Relaxed surfaces of Be4TeSe3 (R3m)

Miller indices refer to the conventional cell with roughly a = 3.7 Å, c = 36.6 Å. A slab's termination, or an adsorbate's site, needn't be the most stable one. Unless it was free, the lattice is the bulk crystal's, which may come from another functional.

A (11-20) slab (24 Be, 18 Se and 6 Te atoms), relaxed in r2SCAN+rVV10:
48
Lattice="6.4647 0 0 2.1549 12.1813 0 0 0 23.591" pbc="T T F"
Te 6.424 11.163 6.658
Se 6.467 2.201 7.094
Se 2.171 5.106 7.141
Se 4.322 8.022 7.121
Be 6.215 0.085 7.37
Be 6.226 8.946 7.577
Be 1.922 3.036 7.655
Be 4.078 5.966 7.686
Be 5.494 12.024 8.764
Te 3.288 11.156 8.894
Se 3.313 2.069 9.016
Be 5.452 2.819 8.984
Be 1.132 5.791 8.988
Se 7.589 8.033 9.031
Be 3.285 8.719 8.964
Se 5.456 5.049 9.083
Te 6.51 11.163 10.785
Se 6.533 2.1 10.863
Be 2.223 2.804 10.891
Se 2.208 5.055 10.859
Be 4.357 5.784 10.915
Se 4.344 8.027 10.869
Be 6.505 8.728 10.888
Be 2.238 12.064 10.862
Se 3.3 2.1 12.728
Be 5.455 2.804 12.7
Se 5.441 5.055 12.732
Be 1.124 5.784 12.676
Se 7.577 8.027 12.722
Be 3.273 8.728 12.703
Be 5.471 12.064 12.729
Te 3.278 11.163 12.806
Se 2.224 5.049 14.508
Se 6.545 2.069 14.574
Be 2.22 2.819 14.607
Be 4.365 5.791 14.603
Se 4.356 8.033 14.56
Be 6.518 8.719 14.627
Te 6.52 11.156 14.697
Be 2.262 12.024 14.827
Be 5.155 3.036 15.936
Be 7.31 5.966 15.905
Be 2.994 8.946 16.014
Be 2.983 0.085 16.221
Se 3.234 2.201 16.497
Se 5.403 5.106 16.45
Se 7.554 8.022 16.47
Te 3.192 11.163 16.933

A (1 0 -1 16) slab (24 Be, 18 Se and 6 Te atoms), relaxed in r2SCAN+rVV10 with the first 16 atoms held:
48
Lattice="3.7324 0 0 0 21.1086 0 0 0 23.8528" pbc="T T F"
Be 0 5.245 10.861
Se 1.866 9.163 10.917
Te 1.866 3.826 11.001
Be 0 10.454 10.957
Se 1.866 14.381 11
Be 0 15.673 11.039
Se 1.866 19.601 11.081
Be 0 20.888 11.127
Be 1.866 7.885 12.726
Se 0 11.803 12.782
Be 1.866 13.093 12.823
Se 0 1.132 12.947
Te 0 6.466 12.866
Se 0 17.021 12.865
Be 1.866 18.313 12.905
Be 1.866 2.419 12.992
Te 1.866 19.204 6.924
Se 1.866 3.926 7.155
Se 1.866 9.175 7.222
Se 1.866 14.386 7.295
Be 0 20.428 7.504
Be 0 4.902 7.705
Be 0 10.161 7.76
Be 0 15.367 7.834
Be 1.866 2.575 8.916
Te 0 1.095 9.028
Be 1.866 7.882 9.035
Se 0 6.594 9.07
Be 1.866 13.109 9.123
Se 0 11.819 9.161
Be 1.866 18.254 9.214
Se 0 16.996 9.273
Se 1.866 14.47 14.598
Be 0 15.739 14.698
Se 1.866 19.629 14.726
Se 1.866 3.742 14.815
Te 1.866 9.201 14.781
Be 0 10.677 14.767
Be 0 20.915 14.793
Be 0 5.025 14.893
Be 1.866 17.931 16.082
Be 1.866 2.035 16.159
Be 1.866 7.303 16.218
Be 1.866 13.022 16.172
Se 0 16.933 16.584
Se 0 1.033 16.655
Se 0 6.291 16.716
Te 0 11.891 16.917
